Relaxed structures from a DFT study of gaseous BH2Et; name: ethylborane

They can include metastable forms and fragments. An ion may have rearranged or come apart. Learned potentials proposed many of the starting structures.

The cation of BH2Et (1 B, 2 C and 7 H atoms, charge +1, doublet), relaxed in ωB97X-D3(BJ):
10
pbc="F F F"
B -0.668 0.53 0.676
H -0.576 1.704 0.731
H -1.388 -0.26 1.2
C 0.863 -0.291 0.02
C -0.389 -0.247 -0.856
H 1.12 -1.321 0.256
H 1.66 0.293 -0.447
H 0.797 0.205 1.054
H -0.834 -1.202 -1.105
H -0.585 0.588 -1.528
